Relaxed structures: Fm-3m ZrN(100) on Fm-3m SrTe(100)

2 cells of ZrN(100) on 1 of SrTe(100), with [010] along [011]; the film is strained by +3.1% and +3.1% in the plane and −0.9% along its normal. The learned potential PET-MAD placed the film on the substrate, for up to three pairs of terminations. DFT then relaxed up to 6 Å on each side of the interface, with the rest of the substrate held and the rest of the film rigid, and the same atoms of each slab alone.

The interface (12 N, 6 Sr, 6 Te and 12 Zr atoms), relaxed in r2SCAN+rVV10:
36
Lattice="4.723 0 0 0 4.723 0 0 0 44.8" pbc="T T F"
Te 0.004 0.004 6.673
Sr 2.368 2.364 6.799
Sr 0.007 0.004 10.015
Te 2.365 2.365 10.058
Te 0 0 13.365
Sr 2.361 2.361 13.365
Sr 0 0 16.704
Te 2.361 2.361 16.704
Te 4.723 0.001 20.025
Sr 2.363 2.361 20.055
Sr 0.066 4.669 23.273
Te 2.4 2.331 23.447
N 2.139 0.182 26.737
Zr 2.147 2.541 26.73
N 4.507 2.548 26.738
Zr 4.493 0.194 26.86
N 4.505 0.183 28.927
N 2.143 2.545 28.889
Zr 2.139 0.181 29.021
Zr 4.508 2.549 29.021
N 2.144 0.183 31.24
Zr 4.506 0.183 31.24
Zr 2.144 2.544 31.24
N 4.506 2.544 31.24
Zr 2.144 0.183 33.51
N 4.506 0.183 33.51
N 2.144 2.544 33.51
Zr 4.506 2.544 33.51
N 2.145 0.181 35.802
Zr 4.506 0.183 35.765
Zr 2.144 2.544 35.765
N 4.506 2.542 35.802
Zr 2.145 0.182 37.928
Zr 4.506 2.543 37.928
N 4.507 0.181 38.098
N 2.145 2.543 38.098

The strained slab of Fm-3m ZrN(100) alone (12 N and 12 Zr atoms), relaxed in r2SCAN+rVV10:
24
Lattice="4.723 0 0 0 4.723 0 0 0 25.6" pbc="T T F"
N 2.163 0.173 7.14
N 4.525 2.535 7.14
Zr 4.525 0.173 7.263
Zr 2.163 2.535 7.263
N 4.525 0.174 9.355
N 2.163 2.535 9.355
Zr 2.163 0.174 9.455
Zr 4.525 2.535 9.455
N 2.163 0.174 11.665
Zr 4.525 0.174 11.665
Zr 2.163 2.535 11.665
N 4.525 2.535 11.665
Zr 2.163 0.174 13.935
N 4.525 0.174 13.935
N 2.163 2.535 13.935
Zr 4.525 2.535 13.935
N 2.164 0.172 16.228
Zr 4.525 0.174 16.19
Zr 2.164 2.535 16.19
N 4.525 2.533 16.228
Zr 2.164 0.172 18.354
Zr 4.525 2.534 18.354
N 4.526 0.172 18.523
N 2.164 2.534 18.523
